Relaxed structures: Fm-3m CoSi2(110) on P63/mmc Ru(10-11)

4 cells of CoSi2(110) on 6 of Ru(10-11), with [1-12] along [01-1-1]; the film is strained by +1.7% and −2.8% in the plane and +0.8% along its normal. The learned potential PET-MAD placed the film on the substrate, for up to three pairs of terminations. DFT then relaxed up to 6 Å on each side of the interface, with the rest of the substrate held and the rest of the film rigid, and the same atoms of each slab alone.

The interface (28 Co, 72 Ru and 56 Si atoms), relaxed in r2SCAN+rVV10:
156
Lattice="-4.0487 4.8653 0 -8.0975 -9.7305 0 0 0 38.4" pbc="T T F"
Ru -10.798 -5.038 7.389
Ru -8.099 -5.038 7.389
Ru -5.4 -5.038 7.389
Ru -6.749 -0.173 7.389
Ru -4.05 -0.173 7.389
Ru -1.351 -0.173 7.389
Ru -9.447 -7.259 7.674
Ru -6.748 -7.259 7.674
Ru -8.098 -2.393 7.674
Ru -5.398 -2.393 7.674
Ru -2.699 -2.393 7.674
Ru -4.049 2.472 7.674
Ru -8.1 -8.813 9.345
Ru -9.449 -3.947 9.345
Ru -6.75 -3.947 9.345
Ru -4.051 -3.947 9.345
Ru -5.4 0.918 9.345
Ru -2.701 0.918 9.345
Ru -10.797 -6.187 9.65
Ru -8.098 -6.187 9.65
Ru -5.399 -6.187 9.65
Ru -6.748 -1.321 9.65
Ru -4.049 -1.321 9.65
Ru -1.35 -1.321 9.65
Ru -9.448 -7.674 11.399
Ru -6.749 -7.674 11.399
Ru -8.098 -2.809 11.399
Ru -5.399 -2.809 11.399
Ru -2.7 -2.809 11.399
Ru -4.049 2.057 11.399
Ru -9.448 -5.054 11.736
Ru -6.748 -5.054 11.736
Ru -8.098 -0.189 11.736
Ru -5.399 -0.188 11.736
Ru -2.7 -0.189 11.736
Ru -4.049 4.677 11.736
Ru -8.096 -6.547 13.449
Ru -9.455 -1.689 13.438
Ru -6.743 -1.68 13.435
Ru -4.053 -1.691 13.422
Ru -5.396 3.185 13.449
Ru -2.701 3.175 13.432
Ru -10.801 -3.93 13.759
Ru -8.091 -3.924 13.778
Ru -5.412 -3.943 13.761
Ru -6.739 0.929 13.767
Ru -4.049 0.931 13.758
Ru -1.343 0.948 13.771
Ru -2.707 -0.56 15.434
Ru -9.458 -5.386 15.463
Ru -8.103 -0.516 15.452
Ru -5.359 -0.546 15.467
Ru -4.051 4.358 15.477
Ru -6.753 -5.401 15.567
Ru -8.115 -7.612 15.84
Ru -9.467 -2.774 15.85
Ru -6.743 -2.808 15.824
Ru -4.037 -2.816 15.798
Ru -5.362 2.034 15.863
Ru -2.735 2.059 15.854
Ru -1.369 0.519 17.428
Ru -10.816 -4.302 17.527
Ru -8.108 -4.28 17.538
Ru -6.708 0.518 17.463
Ru -5.36 -4.311 17.556
Ru -8.049 -1.68 17.722
Ru -4.023 0.542 17.678
Ru -9.497 -6.56 17.79
Ru -2.729 -1.75 17.808
Ru -5.389 -1.708 17.785
Ru -4.052 3.208 17.845
Ru -6.757 -6.552 18.018
Si -8.244 -8.605 19.386
Si -5.368 1.917 19.356
Si -2.789 1.874 19.552
Si -5.065 -5.389 19.736
Si -9.905 -4.463 19.725
Co -3.432 -3.748 19.667
Si -6.606 -1.055 19.747
Co -2.086 -0.271 19.724
Si -7.438 -4.87 19.799
Co -8.41 -2.763 19.782
Si -4.053 -1.543 19.813
Co -8.943 -6.581 20.072
Co -4.24 2.297 21.377
Co -7.288 -8.645 21.499
Si -6.078 0.873 21.544
Si -10.526 -5.99 21.627
Si -4.497 -3.427 21.65
Si -7.025 -2.852 21.627
Co -5.324 -1.266 21.629
Si -0.929 -0.404 21.639
Si -3.438 0.148 21.579
Co -6.169 -4.966 21.691
Si -9.52 -2.308 21.668
Si -7.841 -6.463 21.899
Si -5.465 2.599 23.435
Si -8.53 -8.378 23.508
Si -10.056 -4.055 23.483
Co -3.18 -3.731 23.506
Co -8.278 -2.557 23.533
Si -3.978 -1.588 23.493
Si -6.53 -1.054 23.547
Co -2.203 -0.107 23.506
Si -2.984 2.03 23.457
Co -9.307 -6.203 23.553
Si -4.927 -5.239 23.556
Si -7.513 -4.677 23.56
Co -7.257 -8.635 25.41
Si -8.007 -6.479 25.41
Si -10.555 -5.927 25.409
Co -6.245 -4.986 25.41
Si -4.482 -3.495 25.409
Si -6.995 -2.829 25.41
Si -9.543 -2.278 25.409
Co -5.232 -1.337 25.41
Si -0.922 -0.397 25.41
Si -3.47 0.154 25.409
Si -5.983 0.819 25.41
Co -4.22 2.312 25.41
Si -8.538 -8.362 27.269
Co -9.284 -6.205 27.314
Si -4.966 -5.262 27.273
Si -7.526 -4.713 27.269
Si -10.027 -4.046 27.273
Co -3.211 -3.772 27.314
Co -8.272 -2.556 27.314
Si -3.954 -1.613 27.273
Si -6.514 -1.064 27.269
Co -2.199 -0.123 27.314
Si -2.942 2.036 27.273
Si -5.502 2.585 27.269
Co -7.265 -8.633 29.14
Co -6.253 -4.984 29.14
Co -5.24 -1.335 29.14
Co -4.228 2.314 29.14
Si -8.02 -6.475 29.203
Si -10.554 -5.924 29.198
Si -4.481 -3.491 29.198
Si -7.008 -2.826 29.203
Si -9.541 -2.275 29.198
Si -0.935 -0.393 29.203
Si -3.468 0.158 29.198
Si -5.996 0.823 29.203
Si -8.561 -8.349 30.995
Si -4.954 -5.256 30.996
Si -7.549 -4.7 30.995
Si -10.015 -4.04 30.996
Si -3.942 -1.607 30.996
Si -6.537 -1.051 30.995
Si -2.93 2.042 30.996
Si -5.524 2.598 30.995
Co -9.29 -6.195 31.051
Co -3.217 -3.762 31.051
Co -8.278 -2.546 31.051
Co -2.204 -0.113 31.051

The strained slab of Fm-3m CoSi2(110) alone (28 Co and 56 Si atoms), relaxed in r2SCAN+rVV10:
84
Lattice="-4.0487 4.8653 0 -8.0975 -9.7305 0 0 0 25.6" pbc="T T F"
Co -9.278 -6.198 7.115
Co -3.205 -3.765 7.115
Co -8.266 -2.549 7.115
Co -2.192 -0.116 7.115
Si -8.526 -8.357 7.187
Si -4.965 -5.255 7.189
Si -7.518 -4.707 7.19
Si -10.029 -4.039 7.186
Si -3.953 -1.606 7.189
Si -6.505 -1.059 7.189
Si -2.941 2.042 7.189
Si -5.492 2.591 7.189
Si -8.014 -6.473 8.992
Si -10.54 -5.925 8.993
Si -4.467 -3.493 8.993
Si -7.002 -2.823 8.992
Si -9.528 -2.277 8.993
Si -0.929 -0.39 8.992
Si -3.454 0.157 8.993
Si -5.99 0.826 8.992
Co -7.253 -8.631 9.056
Co -6.241 -4.982 9.054
Co -5.228 -1.333 9.054
Co -4.216 2.316 9.054
Si -8.538 -8.361 10.918
Co -9.276 -6.201 10.895
Si -4.954 -5.256 10.916
Si -7.526 -4.712 10.917
Si -10.014 -4.04 10.916
Co -3.203 -3.768 10.895
Co -8.263 -2.552 10.895
Si -3.942 -1.607 10.916
Si -6.513 -1.063 10.917
Co -2.191 -0.119 10.895
Si -2.929 2.042 10.916
Si -5.501 2.586 10.917
Co -7.251 -8.634 12.798
Si -8.002 -6.478 12.799
Si -10.55 -5.927 12.798
Co -6.239 -4.985 12.798
Si -4.477 -3.494 12.798
Si -6.989 -2.829 12.799
Si -9.538 -2.278 12.798
Co -5.227 -1.336 12.798
Si -0.916 -0.396 12.799
Si -3.465 0.155 12.798
Si -5.977 0.82 12.799
Co -4.215 2.313 12.798
Si -8.533 -8.361 14.658
Co -9.279 -6.204 14.703
Si -4.96 -5.261 14.662
Si -7.52 -4.712 14.658
Si -10.021 -4.045 14.662
Co -3.206 -3.771 14.703
Co -8.267 -2.555 14.703
Si -3.948 -1.612 14.662
Si -6.508 -1.063 14.658
Co -2.193 -0.122 14.703
Si -2.936 2.037 14.662
Si -5.496 2.586 14.658
Co -7.259 -8.632 16.529
Co -6.247 -4.983 16.529
Co -5.235 -1.335 16.529
Co -4.223 2.314 16.529
Si -8.014 -6.474 16.591
Si -10.548 -5.923 16.586
Si -4.475 -3.49 16.586
Si -7.002 -2.825 16.591
Si -9.536 -2.274 16.586
Si -0.929 -0.392 16.591
Si -3.463 0.159 16.586
Si -5.99 0.824 16.591
Si -8.556 -8.348 18.384
Co -9.284 -6.194 18.44
Si -4.949 -5.256 18.385
Si -7.543 -4.699 18.384
Si -10.01 -4.039 18.385
Co -3.211 -3.761 18.44
Co -8.272 -2.545 18.44
Si -3.937 -1.607 18.385
Si -6.531 -1.051 18.384
Co -2.199 -0.112 18.44
Si -2.924 2.042 18.385
Si -5.519 2.598 18.384
